Relaxed structures from a DFT study of the (11-24)[1-100] symmetric tilt grain boundary in hcp Os

They can include metastable forms and reference structures, such as a clean host or a free molecule. Learned potentials proposed many of the starting structures, and made any amorphous part.

One form of the boundary (Os56), relaxed in r2SCAN:
{"group": "Pbcm", "cell": {"a": 4.742, "b": 6.973, "c": 24.455}, "sites": [["Os", "4c", 0.3362, 0.25, 0], ["Os", "4d", 0.1637, 0.6847, 0.75], ["Os", "8e", 0.1587, 0.2112, 0.1023], ["Os", "8e", 0.1623, 0.5269, 0.175], ["Os", "8e", 0.1685, 0.5953, 0.5348], ["Os", "8e", 0.3293, 0.6328, 0.6412], ["Os", "8e", 0.3331, 0.557, 0.0697], ["Os", "8e", 0.3339, 0.1738, 0.2014]]}

One form of the boundary (Os56), relaxed in r2SCAN:
{"group": "P222_1", "cell": {"a": 4.742, "b": 6.973, "c": 24.415}, "sites": [["Os", "2a", 0.0581, 0, 0.5], ["Os", "2b", 0.3866, 0.5, 0.5], ["Os", "2c", 0, 0.4085, 0.25], ["Os", "2d", 0.5, 0.0733, 0.75], ["Os", "4e", 0.0543, 0.3067, 0.5702], ["Os", "4e", 0.0558, 0.3808, 0.3605], ["Os", "4e", 0.0577, 0.0763, 0.2989], ["Os", "4e", 0.1104, 0.2799, 0.8247], ["Os", "4e", 0.111, 0.3451, 0.0344], ["Os", "4e", 0.1184, 0.0374, 0.1033], ["Os", "4e", 0.3862, 0.413, 0.7036], ["Os", "4e", 0.3904, 0.1936, 0.4303], ["Os", "4e", 0.3945, 0.1169, 0.6397], ["Os", "4e", 0.4407, 0.4611, 0.8952], ["Os", "4e", 0.4461, 0.1553, 0.9655], ["Os", "4e", 0.4477, 0.2245, 0.1747]]}

One form of the boundary (Os56), relaxed in r2SCAN:
{"group": "P222_1", "cell": {"a": 4.742, "b": 6.973, "c": 24.414}, "sites": [["Os", "2a", 0.4427, 0, 0.5], ["Os", "2b", 0.1142, 0.5, 0.5], ["Os", "2c", 0, 0.0731, 0.25], ["Os", "2d", 0.5, 0.4083, 0.75], ["Os", "4e", 0.0515, 0.2246, 0.8253], ["Os", "4e", 0.053, 0.1553, 0.0345], ["Os", "4e", 0.0585, 0.461, 0.1048], ["Os", "4e", 0.1062, 0.1169, 0.3603], ["Os", "4e", 0.1104, 0.1937, 0.5697], ["Os", "4e", 0.1144, 0.4128, 0.2963], ["Os", "4e", 0.3807, 0.0374, 0.8968], ["Os", "4e", 0.3881, 0.3451, 0.9656], ["Os", "4e", 0.3888, 0.2798, 0.1753], ["Os", "4e", 0.4429, 0.0763, 0.7011], ["Os", "4e", 0.4449, 0.3809, 0.6395], ["Os", "4e", 0.4466, 0.3067, 0.4298]]}

One form of the boundary (Os56), relaxed in r2SCAN:
{"group": "P2_1", "cell": {"a": 4.742, "b": 24.482, "c": 6.973, "beta": 90.0}, "sites": [["Os", "2a", 0.0075, 0.2389, 0.4402], ["Os", "2a", 0.0083, 0.3107, 0.7503], ["Os", "2a", 0.0125, 0.6569, 0.2994], ["Os", "2a", 0.0125, 0.5195, 0.6816], ["Os", "2a", 0.0144, 0.4505, 0.3708], ["Os", "2a", 0.0165, 0.5898, 0.9869], ["Os", "2a", 0.0175, 0.3805, 0.0641], ["Os", "2a", 0.1423, 0.7821, 0.8829], ["Os", "2a", 0.1447, 0.1254, 0.3534], ["Os", "2a", 0.1486, 0.8467, 0.5893], ["Os", "2a", 0.151, 0.9151, 0.281], ["Os", "2a", 0.1514, 0.0538, 0.6674], ["Os", "2a", 0.1535, 0.985, 0.9752], ["Os", "2a", 0.1536, 0.1937, 0.0614], ["Os", "2a", 0.3421, 0.382, 0.5593], ["Os", "2a", 0.3421, 0.587, 0.4867], ["Os", "2a", 0.3474, 0.5194, 0.1776], ["Os", "2a", 0.3488, 0.6592, 0.7985], ["Os", "2a", 0.3494, 0.45, 0.8706], ["Os", "2a", 0.3503, 0.311, 0.2468], ["Os", "2a", 0.3562, 0.7227, 0.1192], ["Os", "2a", 0.4755, 0.1857, 0.5488], ["Os", "2a", 0.4785, 0.1226, 0.8588], ["Os", "2a", 0.4831, 0.9845, 0.4756], ["Os", "2a", 0.4841, 0.0547, 0.1698], ["Os", "2a", 0.4854, 0.9152, 0.7836], ["Os", "2a", 0.4855, 0.8444, 0.0958], ["Os", "2a", 0.4869, 0.7838, 0.4038]]}

The cleaved cell (Os56), relaxed in r2SCAN:
56
Lattice="4.7424 0 0 0 6.9734 0 0 0 37.455" pbc="T T F"
Os 3.14 5.746 6.909
Os 0.828 4.79 7.586
Os 3.935 1.169 7.688
Os 1.548 0.187 8.353
Os 3.186 3.632 8.368
Os 0.834 2.607 9.181
Os 3.989 6.027 9.272
Os 3.145 1.47 10.077
Os 1.59 4.981 10.056
Os 0.805 0.412 10.922
Os 3.96 3.866 10.918
Os 1.583 2.827 11.746
Os 3.168 6.287 11.768
Os 3.965 1.744 12.623
Os 0.789 5.241 12.626
Os 1.583 0.666 13.464
Os 3.171 4.142 13.459
Os 0.798 3.09 14.315
Os 3.955 6.57 14.328
Os 3.134 2.004 15.112
Os 1.624 5.493 15.111
Os 0.81 0.932 16.078
Os 3.936 4.416 16.07
Os 1.607 3.298 16.888
Os 3.147 6.788 16.893
Os 3.957 2.28 17.542
Os 0.791 5.764 17.539
Os 1.598 1.287 18.728
Os 3.146 4.774 18.727
Os 3.954 2.277 19.916
Os 0.787 5.767 19.913
Os 1.597 3.301 20.562
Os 3.138 6.785 20.567
Os 0.808 0.929 21.385
Os 3.934 4.418 21.377
Os 3.121 2.007 22.344
Os 1.61 5.49 22.343
Os 0.789 3.083 23.127
Os 3.946 6.577 23.14
Os 1.573 0.655 23.996
Os 3.161 4.153 23.991
Os 3.955 1.755 24.829
Os 0.779 5.23 24.831
Os 1.577 2.8 25.687
Os 3.161 6.314 25.709
Os 0.785 0.38 26.537
Os 3.939 3.899 26.533
Os 3.154 1.494 27.399
Os 1.6 4.956 27.378
Os 0.756 2.54 28.183
Os 3.91 6.094 28.274
Os 1.558 0.145 29.086
Os 3.197 3.674 29.102
Os 0.809 4.656 29.767
Os 3.916 1.303 29.869
Os 1.604 2.26 30.546

The cleaved cell (Os56, net moment 2.3 μB), relaxed in r2SCAN:
56
Lattice="4.7424 0 0 0 6.9734 0 0 0 37.455" pbc="T T F"
Os 1.597 2.291 7.273
Os 3.148 5.778 7.273
Os 3.933 1.22 8.011
Os 0.811 4.707 8.011
Os 1.55 0.17 8.752
Os 3.194 3.656 8.752
Os 0.769 2.569 9.649
Os 3.976 6.056 9.649
Os 3.161 1.485 10.499
Os 1.583 4.972 10.499
Os 0.797 0.4 11.343
Os 3.948 3.886 11.343
Os 1.583 2.816 12.173
Os 3.161 6.302 12.173
Os 3.961 1.744 13.042
Os 0.783 5.231 13.042
Os 1.575 0.67 13.891
Os 3.17 4.156 13.891
Os 0.796 3.087 14.74
Os 3.949 6.574 14.74
Os 3.126 2.008 15.532
Os 1.618 5.495 15.532
Os 0.811 0.93 16.491
Os 3.933 4.416 16.491
Os 1.6 3.302 17.318
Os 3.145 6.788 17.318
Os 3.957 2.278 17.961
Os 0.788 5.765 17.961
Os 1.598 1.287 19.148
Os 3.147 4.774 19.148
Os 3.955 2.279 20.336
Os 0.789 5.765 20.336
Os 1.605 3.299 20.99
Os 3.14 6.786 20.99
Os 0.81 0.931 21.805
Os 3.935 4.417 21.805
Os 3.129 2.008 22.763
Os 1.615 5.494 22.763
Os 0.79 3.089 23.553
Os 3.954 6.576 23.553
Os 1.579 0.653 24.422
Os 3.166 4.14 24.422
Os 3.961 1.749 25.258
Os 0.784 5.235 25.258
Os 1.578 2.814 26.113
Os 3.166 6.301 26.113
Os 0.787 0.402 26.955
Os 3.957 3.889 26.955
Os 3.142 1.479 27.81
Os 1.602 4.965 27.81
Os 0.818 2.588 28.686
Os 3.927 6.074 28.686
Os 1.558 0.146 29.444
Os 3.186 3.633 29.444
Os 3.955 1.211 30.182
Os 0.79 4.698 30.182
